Relaxed structures: amorphous SiO2/HfO2 with an oxide layer of 75% Sn and 25% Ta

Each slab has the added oxide between SiO2 below and HfO2 above. Learned potentials melted, quenched and relaxed it. DFT then relaxed only its middle, for up to 12 steps.

A slab (Hf24O113Si24Sn6Ta2), relaxed in r2SCAN:
169
Lattice="10.5 0 0 0 10.5 0 0 0 29" pbc="T T F"
O 3.696 0.195 5.042
O 1.957 2.213 5.079
O 0.95 10.071 5.128
O 6.264 9.827 5.242
O 7.103 7.134 5.415
O 8.821 9.131 5.425
Si 2.177 0.62 5.502
O 6.562 4.452 5.51
O 9.173 5.46 5.505
O 1.336 4.87 5.596
O 0.394 7.495 5.757
Si 5.102 0.3 5.898
Si 2.313 3.588 5.946
O 3.919 3.954 5.854
Si 7.304 8.705 5.87
Si 10.387 9.056 5.913
O 5.554 1.892 6.018
Si 7.601 5.665 5.952
Si 0.138 5.901 6.106
Si 5.445 3.518 6.312
O 2.238 0.575 7.11
O 4.855 10.169 7.382
O 2.057 3.175 7.493
O 6.982 8.707 7.483
O 10.259 9.547 7.455
O 7.612 5.646 7.574
O 0.058 5.784 7.721
O 5.776 3.847 7.902
Si 1.889 1.726 8.178
Si 5.565 8.991 8.248
O 4.657 7.613 8.287
O 0.335 1.472 8.574
Si 6.919 4.729 8.706
O 1.984 7.12 8.699
Si 10.296 10.442 8.784
Si 0.778 6.109 9.117
O 3.076 1.682 9.208
Si 3.436 7.389 9.375
O 7.865 3.732 9.614
O 8.939 10.276 9.643
O 5.842 9.681 9.678
O 0.972 9.842 9.741
O 6.335 5.79 9.756
O 1.466 4.851 9.931
O 10.203 6.666 10.195
O 3.721 6.036 10.258
O 3.259 8.748 10.254
Si 3.476 1.84 10.735
O 5.046 1.507 10.825
Si 2.75 4.9 10.912
Si 2.083 9.697 10.89
Si 5.706 0.052 11.023
O 9.272 1.882 11.019
Si 8.479 3.298 11.091
Si 8.778 0.353 11.156
O 3.271 3.386 11.177
Si 6.492 6.237 11.289
O 2.575 0.676 11.43
O 9.619 4.394 11.493
O 5.83 7.681 11.503
O 7.21 0.263 11.606
Si 9.584 6.016 11.573
O 8.044 6.456 11.669
O 7.338 3.06 12.204
O 5.692 5.185 12.223
O 1.465 8.937 12.151
O 4.837 9.866 12.208
O 9.412 10.06 12.43
O 2.565 5.445 12.467
O 10.441 6.571 12.847
Si 5.364 8.472 12.843
Sn 4.423 5.601 13.638
O 4.299 7.558 13.639
O 6.575 8.827 13.824
Ta 0.458 8.96 13.78
O 8.332 4.784 14.102
Sn 1.342 5.866 14.135
Sn 7.936 10.212 14.054
Sn 7.105 3.207 14.164
O 6.325 1.324 14.366
O 8.96 1.422 14.594
O 9.301 8.83 14.657
O 0.983 10.476 14.673
O 5.535 4.412 14.831
O 1.43 7.721 14.794
O 2.994 5.077 14.956
O 0.178 5.171 15.538
O 3.637 0.278 15.73
Ta 8.812 5.216 15.844
Sn 10.257 0.913 15.967
Sn 5.619 0.645 16.137
O 1.377 2.209 16.083
O 7.748 3.479 16.142
O 7.897 6.79 16.128
O 7.431 10.037 16.069
O 4.132 2.626 16.214
Si 2.92 1.577 16.367
Hf 4.382 4.63 16.667
O 4.493 6.588 16.671
Hf 7.84 8.463 17.349
O 10.123 9.955 17.379
O 5.419 9.737 17.576
O 9.238 4.612 17.716
O 6.343 1.609 17.78
O 9.69 1.963 17.786
O 2.561 1.491 17.992
O 2.807 4.247 18.05
O 5.91 4.442 18.045
O 2.281 6.969 17.962
O 9.564 7.406 18.028
Hf 4.246 8.04 18.012
O 2.629 9.383 17.953
Hf 7.665 3.156 18.207
O 6.316 7.496 18.246
Hf 1.062 2.964 18.264
Hf 0.848 8.4 18.268
O 7.923 9.772 19.037
Hf 6.001 0.283 19.401
Hf 9.568 0.448 19.364
Hf 2.376 5.691 19.431
Hf 9.498 5.806 19.419
Hf 2.803 0.17 19.543
O 0.689 4.496 19.492
Hf 6.294 5.887 19.47
O 7.83 4.498 19.725
O 4.295 6.594 19.732
O 0.757 9.741 19.739
O 4.426 9.434 19.808
O 4.4 1.515 19.936
O 7.902 1.737 19.857
O 0.837 1.804 19.87
O 0.782 7.006 19.94
O 7.93 6.978 20.024
O 2.594 0.527 21.573
O 6.099 0.527 21.574
O 9.597 0.527 21.575
O 2.602 5.778 21.574
O 6.103 5.777 21.57
O 9.599 5.776 21.573
O 2.603 3.055 21.774
O 6.104 3.056 21.771
O 9.602 3.055 21.772
O 2.602 8.306 21.768
O 6.1 8.305 21.765
O 9.602 8.305 21.768
Hf 0.851 1.943 22.059
Hf 4.354 1.945 22.058
Hf 7.852 1.942 22.06
Hf 0.852 7.194 22.055
Hf 4.351 7.194 22.053
Hf 7.851 7.193 22.053
Hf 2.603 4.529 23.16
Hf 6.104 4.532 23.158
Hf 9.602 4.529 23.16
Hf 2.6 9.78 23.158
Hf 6.1 9.778 23.157
Hf 9.6 9.779 23.158
O 0.849 0.575 23.532
O 4.348 0.576 23.53
O 7.85 0.576 23.535
O 0.852 5.824 23.528
O 4.354 5.825 23.527
O 7.851 5.828 23.531
O 0.851 3.383 23.588
O 4.355 3.385 23.584
O 7.853 3.386 23.585
O 0.851 8.634 23.58
O 4.351 8.633 23.581
O 7.849 8.635 23.577

A slab (Hf24O113Si24Sn6Ta2), relaxed in r2SCAN:
169
Lattice="10.5 0 0 0 10.5 0 0 0 30" pbc="T T F"
O 8.274 3.358 5.482
O 6.327 1.685 5.563
O 5.627 4.313 5.797
O 10.084 5.055 5.891
O 4.597 10.316 5.923
O 1.891 0.118 6.022
Si 6.782 3.162 6.053
O 0.167 2.249 6.196
Si 9.652 3.538 6.338
O 1.067 7.062 6.344
O 9.786 10.264 6.323
O 9.02 7.674 6.363
O 7.184 9.766 6.425
Si 5.993 0.391 6.491
O 3.303 5.57 6.638
O 3.271 8.268 6.563
Si 3.222 9.884 6.643
Si 0.534 0.724 6.725
Si 10.114 6.482 6.701
Si 8.67 9.215 6.854
Si 4.653 4.762 7.063
Si 2.508 6.942 7.055
O 6.888 3.154 7.682
O 4.352 3.371 7.899
O 9.363 3.619 7.921
O 5.704 0.952 8.015
O 5.41 5.811 8.029
O 3.261 10.345 8.195
O 9.987 6.098 8.293
O 0.81 0.624 8.355
Si 5.638 2.513 8.488
O 8.748 9.251 8.475
O 2.224 7.022 8.648
Si 9.175 4.836 8.96
O 6.569 7.898 8.973
Si 2.168 0.381 9.245
O 7.698 5.417 9.224
Si 6.348 6.304 9.228
Si 7.642 8.939 9.626
O 2.669 1.729 9.993
O 5.693 2.516 10.146
Si 2.393 6.501 10.138
O 9.723 4.256 10.372
O 3.486 5.311 10.365
O 1.7 9.853 10.365
O 6.893 10.218 10.363
O 0.987 6.035 10.724
O 5.79 6.361 10.73
O 2.902 7.743 10.978
O 8.447 8.595 11.041
Si 0.411 4.697 11.367
Si 2.332 2.185 11.502
O 1.6 3.607 11.513
Si 4.633 5.577 11.495
Si 2.123 8.981 11.639
Si 5.415 2.694 11.746
Si 7.847 9.997 11.729
O 8.746 0.817 12.012
O 5.355 4.257 12.045
O 3.853 2.229 12.234
O 1.445 1.146 12.325
O 3.378 9.649 12.463
O 0.927 8.628 12.639
O 10.394 5.029 12.85
O 3.982 6.293 12.763
O 6.217 2.093 13.056
O 7.202 9.879 13.229
O 9.664 2.693 13.85
Hf 8.022 1.129 13.921
Si 3.565 9.492 14.029
Sn 0.789 1.412 14.146
Si 9.879 4.306 14.18
Si 4.359 6.431 14.324
O 8.952 7.836 14.326
O 5.948 6.266 14.442
O 4.69 0.085 14.476
O 9.908 0.104 14.536
Sn 4.285 2.065 14.528
Hf 0.192 8.568 14.496
O 2.341 2.43 14.739
O 3.984 8.043 14.668
O 8.645 5.152 14.798
O 2.133 9.841 14.791
O 3.575 5.291 15.146
O 1.538 7.186 15.246
Sn 7.524 6.989 15.282
O 0.425 4.27 15.448
O 7.141 0.85 15.764
O 8.126 3.041 16.197
O 4.702 2.109 16.419
Hf 2.003 5.351 16.44
Sn 5.727 10.1 16.417
O 6.728 8.407 16.463
Ta 2.349 8.622 16.558
O 0.456 8.885 16.655
Sn 9.168 4.707 16.84
O 3.854 9.727 16.845
O 7.941 6.294 17.088
O 3.083 6.978 17.266
O 0.239 5.896 17.437
Ta 7.463 2.049 17.706
O 2.637 4.188 18.026
O 6.129 0.519 18.113
O 8.855 1.085 18.234
O 2.132 1.35 18.419
Sn 3.827 2.318 18.442
O 8.615 3.729 18.492
O 2.065 8.968 18.528
O 8.969 8.961 18.527
O 5.733 3.134 18.576
Hf 7.403 7.646 18.771
Hf 0.157 7.802 18.758
O 5.477 8.419 18.818
Hf 3.641 7.593 19.25
O 6.863 5.895 19.587
O 1.704 6.636 19.616
O 9.24 6.63 19.559
O 4.063 0.855 19.933
Hf 2.007 0.038 20.018
Hf 5.614 4.493 20.139
Hf 2.142 4.771 20.052
O 4.087 5.891 20.054
Hf 5.721 10.199 20.106
Hf 9.072 10.416 20.074
Hf 8.915 4.782 20.18
O 0.276 0.921 20.313
O 7.303 0.852 20.345
O 3.724 3.455 20.474
O 0.303 4.043 20.478
O 0.299 8.893 20.479
O 7.346 8.76 20.557
O 7.339 3.621 20.723
O 3.688 8.952 20.655
O 2.058 4.804 22.244
O 5.559 4.808 22.245
O 9.05 4.808 22.246
O 2.057 10.053 22.239
O 5.558 10.056 22.241
O 9.049 10.057 22.24
O 2.061 2.277 22.435
O 5.562 2.28 22.44
O 9.06 2.281 22.438
O 2.06 7.526 22.437
O 5.56 7.529 22.441
O 9.059 7.529 22.438
Hf 0.311 3.393 22.726
Hf 3.811 3.393 22.726
Hf 7.31 3.397 22.729
Hf 0.31 8.641 22.722
Hf 3.812 8.642 22.723
Hf 7.309 8.646 22.726
Hf 2.061 0.805 23.822
Hf 5.561 0.806 23.826
Hf 9.059 0.807 23.824
Hf 2.06 6.056 23.826
Hf 5.561 6.057 23.83
Hf 9.059 6.058 23.829
O 0.309 4.762 24.197
O 3.81 4.762 24.2
O 7.308 4.764 24.208
O 0.308 10.011 24.192
O 3.809 10.011 24.194
O 7.308 10.013 24.202
O 0.312 1.953 24.251
O 3.81 1.952 24.252
O 7.311 1.954 24.253
O 0.311 7.204 24.252
O 3.809 7.204 24.254
O 7.311 7.205 24.255

A slab (Hf24O113Si24Sn6Ta2), relaxed in r2SCAN:
169
Lattice="10.5 0 0 0 10.5 0 0 0 30" pbc="T T F"
O 10.432 10.447 5.296
O 2.629 0.649 5.396
O 0.204 5.222 5.394
O 7.85 9.579 5.419
O 2.8 4.302 5.513
O 0.784 2.546 5.574
O 5.471 4.987 5.625
O 8.093 5.905 5.585
O 9.876 7.841 5.747
O 6.049 7.687 5.778
O 5.212 10.276 5.793
Si 1.084 0.961 5.877
Si 1.238 4.073 5.975
Si 9.383 9.387 5.989
O 4.524 2.376 6.109
Si 6.55 6.152 6.092
Si 9.622 6.257 6.094
Si 4.257 4.004 6.208
Si 6.425 9.243 6.177
Si 4.026 0.804 6.265
O 1.032 0.646 7.465
O 1.184 4.244 7.587
O 9.28 9.691 7.594
O 6.723 6.075 7.686
O 9.85 6.064 7.713
O 3.598 0.367 7.798
O 4.113 4.438 7.766
O 6.734 9.429 7.779
Si 8.024 10.09 8.542
Si 2.177 0.593 8.587
O 7.815 1.216 8.633
Si 0.467 5.274 8.607
O 7.861 4.001 8.824
O 5.628 2.714 8.912
Si 7.152 5.466 9.085
O 2.43 2.027 9.239
Si 4.741 4.053 9.201
Si 7.231 2.569 9.299
O 1.617 6.237 9.284
O 1.621 10.111 9.739
O 5.732 5.156 9.817
O 10.27 4.58 9.935
O 7.856 6.598 9.99
O 8.1 9.422 9.968
O 3.71 3.857 10.423
Si 2.74 2.611 10.689
Si 1.704 6.799 10.824
O 7.639 2.47 10.883
O 0.634 8.01 10.906
Si 0.899 9.574 11.092
O 1.355 3.072 11.282
O 3.131 7.322 11.342
Si 0.376 4.321 11.442
Si 7.354 6.908 11.52
Si 8.441 9.603 11.523
O 9.962 10.214 11.54
O 3.323 1.537 11.748
O 5.857 7.457 11.719
O 1.186 5.655 11.846
O 7.366 0.189 12.113
O 7.56 5.435 12.179
O 8.302 8.114 12.156
Si 7.549 1.797 12.337
O 1.945 9.844 12.296
O 10.078 3.832 12.765
Si 2.528 0.717 12.908
Sn 4.283 7.277 12.923
O 6.479 2.72 13.187
O 1.284 1.55 13.517
O 8.677 1.753 13.537
O 4.688 5.462 13.495
Sn 6.479 4.737 13.64
O 3.641 0.295 13.985
O 5.443 8.741 14.074
Ta 10.399 2.649 14.265
O 2.873 7.572 14.567
O 7.758 6.056 14.721
Si 4.831 10.104 14.794
O 0.582 6.056 15.047
O 0.43 8.774 15.034
O 8.265 9.435 14.986
O 5.965 0.647 15.207
O 8.911 3.698 15.246
Si 1.342 7.47 15.204
Hf 7.345 2.133 15.305
Sn 7.148 7.891 15.306
O 1.148 3.343 15.471
O 6.116 3.8 15.465
O 9.952 1.111 15.592
O 5.612 6.847 15.987
O 3.608 5.322 16.229
O 4.148 9.502 16.177
Ta 9.778 9.88 16.166
Sn 8.808 5.41 16.39
Hf 1.658 4.92 16.497
O 1.782 7.258 16.849
Hf 3.85 7.491 16.799
O 8.425 7.433 16.878
Sn 5.435 4.941 17.003
O 7.76 2.184 17.137
O 10.382 5.144 17.549
O 0.581 9.649 17.567
O 8.443 9.956 17.64
O 7.302 5.081 17.741
Hf 4.228 10.442 18.038
O 5.9 8.638 18.184
O 5.722 1.164 18.269
O 2.805 1.274 18.34
O 2.176 4.548 18.422
O 4.542 6.346 18.374
O 3.256 8.575 18.536
Hf 7.939 1.159 18.787
O 5.236 3.966 18.826
O 9.834 1.548 18.919
Hf 7.934 8.337 18.854
Hf 1.121 8.362 19.019
O 9.772 7.735 19.257
Sn 1.155 1.322 19.428
Hf 0.378 4.881 19.619
O 8.982 4.554 19.712
Hf 7.104 4.621 19.85
Hf 3.638 4.996 19.805
Hf 4.884 8.117 19.894
O 1.629 6.507 20.006
Hf 5.08 1.881 20.085
O 7.061 2.557 20.119
O 7.518 9.994 20.115
O 4.527 10.298 20.056
O 7.033 6.805 20.189
O 1.435 9.999 20.173
O 1.143 3.121 20.285
O 3.687 3.121 20.589
O 4.131 6.609 20.839
O 5.763 4.832 21.72
O 5.645 8.484 21.732
O 0.373 5.017 21.781
O 0.42 1.252 21.918
O 0.425 8.289 21.943
O 2.877 8.393 21.922
O 5.689 1.427 21.98
O 2.955 4.931 21.982
O 2.895 1.275 22.068
Hf 2.055 3.139 22.209
Hf 1.848 6.593 22.228
Hf 6.881 10.088 22.215
O 8.15 4.632 22.272
Hf 1.766 10.089 22.292
Hf 7.091 6.458 22.399
O 8.126 8.484 22.443
O 8.2 0.999 22.867
Hf 4.365 8.366 23.337
Hf 7.002 2.937 23.358
Hf 9.729 4.817 23.456
Hf 4.484 5.067 23.491
Hf 9.787 8.159 23.493
Hf 4.417 1.18 23.589
Hf 9.962 1.48 23.588
O 0.725 3.143 23.735
O 3.641 3.144 23.66
O 0.534 6.569 23.797
O 3.221 6.684 23.826
O 5.713 6.896 23.773
O 5.66 9.903 23.785
O 8.594 6.509 23.916
O 3.11 10.026 23.898
O 0.133 10.054 23.941
O 8.812 3.089 24.297
O 6.173 4.422 24.277
O 5.942 1.87 24.597

A slab (Hf24O113Si24Sn6Ta2), relaxed in r2SCAN:
169
Lattice="10.5 0 0 0 10.5 0 0 0 30" pbc="T T F"
O 8.019 7.15 5.499
O 6.321 9.27 5.605
O 5.318 6.712 5.751
O 4.869 4.063 5.892
O 8.17 0.663 5.955
O 5.598 1.404 6.127
O 0.346 6.641 6.147
Si 6.573 7.713 6.077
O 3.066 2.214 6.305
Si 6.651 0.181 6.392
O 2.818 5.676 6.398
O 0.367 1.914 6.543
Si 4.449 5.534 6.492
Si 9.285 6.987 6.538
Si 4.62 2.615 6.624
O 8.524 3.012 6.724
Si 9.27 1.555 6.82
O 1.88 10.378 6.87
Si 1.857 1.486 7.102
Si 1.638 6.504 7.148
O 9.398 8.479 7.19
O 8.886 5.684 7.42
O 2.342 7.92 7.468
O 6.735 7.722 7.697
Si 8.494 4.187 7.837
O 6.513 10.289 7.99
O 9.37 0.597 8.143
O 4.791 5.529 8.087
Si 1.972 9.331 8.103
O 4.869 2.918 8.226
Si 9.541 9.507 8.446
O 7.057 4.287 8.537
O 1.124 5.967 8.615
O 2.27 1.735 8.69
Si 6.81 8.898 8.807
O 9.59 3.572 8.865
Si 5.484 4.293 8.882
O 0.569 9.319 8.94
O 3.149 9.835 9.095
O 8.331 9.032 9.429
Si 2.951 0.783 9.805
O 5.728 8.867 9.988
Si 1.015 5.973 10.221
O 4.308 1.421 10.4
Si 9.752 3.705 10.478
O 5.411 4.113 10.502
O 10.123 5.279 10.713
O 1.137 7.477 10.832
O 2.257 5.124 10.861
O 5.687 6.509 10.909
O 1.953 0.419 11.013
O 0.501 2.823 10.971
O 8.444 3.173 11.307
Si 5.265 8.015 11.274
O 6.735 1.124 11.503
O 3.663 8.032 11.517
Si 5.123 1.191 11.767
Si 5.576 5.146 11.763
Sn 0.65 1.257 12.094
Si 2.139 7.856 12.058
Si 7.974 1.899 12.212
Si 2.631 5.143 12.444
O 9.279 0.936 12.487
O 6.157 8.415 12.546
O 4.46 10.422 12.495
O 4.216 5.087 12.652
O 4.958 2.359 12.911
O 6.74 5.059 12.872
O 1.695 9.156 12.9
O 2.109 6.554 13.052
O 1.934 3.915 13.209
O 1.856 1.399 13.731
O 7.456 2.337 13.722
Sn 3.144 10.063 13.916
Si 6.245 8.663 14.134
Si 1.979 2.91 14.475
O 7.102 9.984 14.508
Ta 5.501 2.23 14.73
O 4.674 8.701 14.704
Sn 6.965 5.526 14.81
O 7.151 7.46 14.773
O 8.644 4.526 15.128
O 4.501 0.749 15.264
O 3.387 3.022 15.272
O 0.597 3.169 15.302
O 5.609 4.046 15.321
Sn 8.704 2.575 15.468
O 2.382 9.711 15.698
O 9.43 0.78 15.859
O 6.865 1.753 16.077
O 2.26 5.291 16.322
Sn 7.792 10.275 16.396
O 5.752 6.111 16.556
Hf 0.364 4.749 16.728
Hf 4.077 4.654 16.693
Hf 4.073 9.672 16.653
O 9.827 6.374 16.752
O 6.079 9.384 16.947
O 9.214 3.213 17.351
O 8.277 8.669 17.806
Sn 6.361 7.543 17.869
O 3.988 3.185 18.044
O 4.112 8.207 18.092
O 3.897 0.362 18.304
O 8.216 0.749 18.345
O 0.977 3.166 18.36
O 4.059 5.672 18.507
O 0.931 8.301 18.499
O 0.808 0.716 18.569
O 0.898 5.736 18.554
O 7.736 6.201 18.608
Hf 9.655 7.166 18.589
Ta 9.744 1.912 18.73
Hf 2.607 1.919 18.854
Hf 2.558 7.1 18.924
O 6.252 3.476 19.647
O 6.204 8.59 19.628
Hf 7.839 9.904 19.91
O 9.482 3.321 19.995
Hf 4.516 4.387 19.994
Hf 7.676 4.761 20.038
Hf 0.843 9.703 20.01
Hf 4.448 9.756 19.975
Hf 0.875 4.46 20.097
O 9.507 8.697 20.116
O 2.673 3.32 20.3
O 2.697 8.606 20.269
O 9.6 0.72 20.448
O 9.646 5.864 20.402
O 6.068 0.447 20.488
O 2.612 0.632 20.475
O 2.472 5.884 20.535
O 5.998 5.807 20.566
O 0.829 4.699 22.131
O 4.324 4.7 22.134
O 7.834 4.703 22.133
O 0.824 9.95 22.126
O 4.334 9.951 22.127
O 7.829 9.953 22.126
O 0.833 1.978 22.314
O 4.327 1.979 22.319
O 7.83 1.978 22.319
O 0.83 7.224 22.324
O 4.329 7.227 22.321
O 7.827 7.227 22.322
Hf 2.579 0.861 22.605
Hf 6.079 0.862 22.607
Hf 9.581 0.859 22.606
Hf 2.579 6.108 22.616
Hf 6.078 6.111 22.613
Hf 9.579 6.108 22.616
Hf 0.832 3.443 23.712
Hf 4.328 3.444 23.714
Hf 7.832 3.444 23.712
Hf 0.829 8.694 23.71
Hf 4.33 8.695 23.71
Hf 7.829 8.698 23.711
O 2.579 2.291 24.139
O 6.079 2.297 24.135
O 9.583 2.294 24.133
O 2.575 4.734 24.09
O 6.079 4.737 24.084
O 9.584 4.737 24.09
O 2.581 7.544 24.142
O 6.078 7.547 24.139
O 9.577 7.547 24.139
O 2.577 9.985 24.073
O 6.081 9.99 24.082
O 9.578 9.988 24.081

A slab (Hf24O113Si24Sn6Ta2), relaxed in r2SCAN:
169
Lattice="10.5 0 0 0 10.5 0 0 0 30" pbc="T T F"
O 5.676 0.878 5.415
O 5.989 3.707 5.548
O 4.788 8.552 5.631
O 7.83 5.786 5.823
O 5.156 6.067 6.178
Si 5.198 10.013 6.234
Si 5.959 2.256 6.298
Si 6.423 5.077 6.324
O -0.001 6.681 6.27
O 2.629 6.923 6.31
Si 4.192 7.309 6.537
O 2.158 2.069 6.692
O 1.403 4.589 6.687
Si 8.938 6.659 6.678
O 8.448 8.192 6.671
O 8.978 0.225 6.906
O 7.445 2.252 6.921
O 3.774 10.405 6.904
Si 1.363 6.176 7.01
O 10.113 2.678 7.213
O 6.44 9.789 7.256
O 4.737 2.256 7.398
Si 1.163 3.161 7.373
Si 3.377 1.341 7.487
Si 8.837 1.728 7.518
Si 8.029 9.513 7.464
O 6.666 4.734 7.918
O 4.245 7.67 8.135
O 8.926 6.031 8.188
O 1.363 6.406 8.638
O 6.693 7.176 8.759
O 1.645 3.34 8.929
Si 7.486 5.762 8.872
O 2.813 1.052 8.985
O 8.643 1.626 9.126
O 8.263 9.516 9.074
Si 5.213 7.354 9.375
Si 2.536 2.406 9.905
Si 8.817 0.226 10.009
O 4.886 5.906 10.034
O 3.845 3.347 10.18
Si 1.207 6.313 10.234
O 7.732 5.143 10.31
O 5.01 8.607 10.392
O 10.363 10.286 10.475
O 10.34 5.628 10.717
Si 3.98 4.832 10.834
O 1.121 7.848 10.831
O 2.49 5.522 10.856
O 1.769 2.093 11.269
Si 8.978 4.998 11.325
O 7.939 0.198 11.382
O 9.298 3.416 11.487
Si 0.234 9.053 11.505
Si 5.069 8.867 12
O 9.286 8.549 12.051
O 4.736 4.557 12.247
Sn 0.299 2.682 12.426
O 6.621 8.57 12.372
Si 7.977 9.444 12.444
O 4.645 10.349 12.563
O 8.474 5.707 12.666
O 4.103 7.762 12.673
O 1.206 9.324 12.833
O 10.291 0.994 13.181
O 1.708 5.946 13.372
Sn 2.326 7.783 13.438
O 4.86 2.263 13.681
Si 4.883 3.892 13.716
Si 4.365 0.718 13.946
O 1.346 3.421 13.892
O 8.108 9.888 13.982
O 2.825 0.628 14.418
O 9.018 3.38 14.41
Si 2.039 4.761 14.44
Sn 8.412 5.256 14.545
O 3.646 4.495 14.556
O 6.187 4.492 14.566
Hf 0.828 0.425 14.706
O 9.893 6.474 15.053
O 5.266 0.043 15.161
O 2.593 8.016 15.324
O 10.44 9.393 15.5
Sn 7.147 10.36 15.583
Si 9.054 2.578 15.845
O 10.466 1.785 15.925
O 7.495 6.372 15.937
O 1.703 5.175 15.966
O 7.806 1.568 16.106
Hf 9.612 7.85 16.354
Sn 5.87 5.387 16.459
Hf 2.57 6.734 16.814
O 4.562 6.749 16.844
O 8.575 3.774 16.881
O 7.94 9.123 16.92
O 4.739 3.861 17.108
O 0.872 7.797 17.407
O 9.136 7.487 18.443
O 6.462 5.129 18.57
O 2.539 5.287 18.602
O 10.085 2.493 18.706
O 3.015 7.843 18.702
O 2.925 10.321 18.729
O 6.387 10.303 18.724
O 6.412 2.641 18.794
O 2.957 2.752 18.823
O 10.015 5.005 18.834
O 6.377 7.859 18.788
O 9.87 10.01 18.834
Hf 8.31 3.705 18.875
Hf 1.269 9.068 18.933
Ta 4.755 3.635 18.952
Ta 8.016 8.98 19.013
Sn 1.164 3.781 19.099
Hf 4.679 8.977 19.139
Hf 9.971 1.088 20.209
Hf 6.462 1.156 20.238
Hf 2.82 6.417 20.245
Hf 6.41 6.388 20.215
Hf 9.789 6.42 20.213
Hf 2.899 1.174 20.259
O 1.024 7.555 20.272
O 4.686 2.21 20.443
O 8.243 2.212 20.368
O 4.63 4.944 20.479
O 4.638 7.492 20.544
O 1.185 2.257 20.556
O 8.109 5.022 20.614
O 8.088 7.634 20.58
O 8.093 10.197 20.637
O 4.663 10.208 20.713
O 1.193 10.251 20.692
O 1.199 5.032 20.764
O 2.899 6.116 22.35
O 6.396 6.119 22.349
O 2.898 0.866 22.35
O 6.398 0.87 22.351
O 9.89 0.871 22.352
O 9.89 6.12 22.35
O 2.902 3.59 22.542
O 6.403 3.593 22.547
O 9.902 3.595 22.547
O 2.903 8.841 22.543
O 6.403 8.844 22.548
O 9.901 8.845 22.547
Hf 1.152 4.707 22.834
Hf 4.652 4.708 22.834
Hf 8.151 4.71 22.837
Hf 1.153 9.957 22.834
Hf 4.654 9.957 22.835
Hf 8.151 9.96 22.839
Hf 2.902 2.121 23.934
Hf 6.402 2.122 23.937
Hf 9.901 2.124 23.936
Hf 2.903 7.37 23.932
Hf 6.403 7.37 23.936
Hf 9.901 7.373 23.935
O 1.149 0.828 24.304
O 4.653 0.828 24.307
O 8.148 0.831 24.311
O 1.149 6.078 24.302
O 4.652 6.077 24.305
O 8.147 6.08 24.309
O 1.155 3.269 24.36
O 4.65 3.269 24.361
O 8.153 3.272 24.363
O 1.155 8.518 24.36
O 4.652 8.519 24.361
O 8.154 8.522 24.363
